Relaxed crystal structures

KNaMg2Si4O10F2 (C2/m), relaxed in PBEsol:
{"group": "C2/m", "cell": {"a": 5.307, "b": 9.102, "c": 10.329, "beta": 101.57}, "sites": [["K", "2a", 0, 0, 0], ["Na", "2d", 0, 0.5, 0.5], ["Mg", "4h", 0, 0.1654, 0.5], ["Si", "8j", 0.0794, 0.3299, 0.2273], ["O", "4i", 0.4508, 0, 0.8298], ["O", "8j", 0.1397, 0.3183, 0.3843], ["O", "8j", 0.1943, 0.2473, 0.8397], ["F", "4i", 0.0929, 0, 0.392]]}

Mg2(BO3)F (Pnma), relaxed in PBEsol:
{"group": "Pnma", "cell": {"a": 9.362, "b": 3.102, "c": 9.409}, "sites": [["Mg", "4c", 0.1008, 0.25, 0.1808], ["Mg", "4c", 0.1343, 0.25, 0.5709], ["B", "4c", 0.1741, 0.25, 0.87], ["O", "4c", 0.0296, 0.25, 0.8564], ["O", "4c", 0.2389, 0.25, 0.0033], ["O", "4c", 0.2584, 0.25, 0.7482], ["F", "4c", 0.008, 0.25, 0.3901]]}
